BeAlGaTe3Se (P1)

BeAlGaTe3Se was derived from BeAl2Te4 (I-4; itself a constructed crystal) by replacing 25% of the Te by Se in an ordered pattern, then replacing 50% of the Al by Ga in an ordered pattern.

Structure relaxed by HSE06 in our DFT code. Relaxed separately: r2SCAN (our DFT code) and the hybrid B3LYP+SOC (our DFT code).

Computing times, on virtual CPUs of a shared AMD EPYC server
Method | k-points | One run
HSE06 (our DFT code) | 4×4×4 | 1.7 min on 2 CPUs
r2SCAN (our DFT code) | 5×5×6 | 2.3 min on 1 CPU
rSCAN (GPAW) | 5×5×6 | not given
OFR2 (VASP) | 5×5×6 | not given
B3LYP+SOC (our DFT code) | 3×3×3 | 3.1 min on 6 CPUs
One run is the wall time to compute the 7-atom cell from scratch, at fixed geometry with those k-points, plus any analysis of its bands, orbitals and charges, which differs between methods. Semilocal runs correct the energies, forces and stresses of HSE06 (our DFT code) and B3LYP+SOC (our DFT code) for a coarse k-mesh, and a single run's time leaves them out.

B3LYP is a global hybrid with parameters that were fitted to molecules.

data_BeAlGaTe3Se
_symmetry_space_group_name_H-M 'P1'
_symmetry_Int_Tables_number 1
_cell_length_a 5.744
_cell_length_b 5.752
_cell_length_c 7.014
_cell_angle_alpha 66.01
_cell_angle_beta 66.13
_cell_angle_gamma 89.08
loop_
_atom_site_label
_atom_site_fract_x
_atom_site_fract_y
_atom_site_fract_z
Be1 0.0093 0.9853 0.0099
Ga1 0.4909 0.5088 0.0036
Al1 0.2428 0.746 0.4879
Se1 0.111 0.6366 0.2434
Te1 0.3786 0.3469 0.7456
Te2 0.6441 0.1193 0.2625
Te3 0.8735 0.9071 0.747

At 0 K, HSE06 finds no imaginary vibration at the zone centre.

Property | Method and value
Band gap (eV) | HSE06 gives 1.76, r2SCAN gives 1.36
Formation energy (eV/atom) | HSE06 gives −0.580, r2SCAN gives −0.565
Volume per atom (Å³) | HSE06 gives 27.22, r2SCAN gives 27.39, B3LYP+SOC gives 28.82
Bulk modulus (GPa) | B3LYP+SOC gives 36
Harmonic-mean hole mass (m_e) | r2SCAN gives 0.33
Shear modulus (GPa) | B3LYP+SOC gives 25

In HSE06 the gap is indirect. PBEsol in our DFT code disagrees on the band gap, giving 0.88 eV. LDA in the program Quantum ESPRESSO disagrees on the band gap, giving 0.89 eV.